Relaxed crystal structures

FeGe (P4/mmm), relaxed in r2SCAN:
{"group": "P4/mmm", "cell": {"a": 2.881, "c": 3.026}, "sites": [["Fe", "1a", 0, 0, 0], ["Ge", "1d", 0.5, 0.5, 0.5]]}
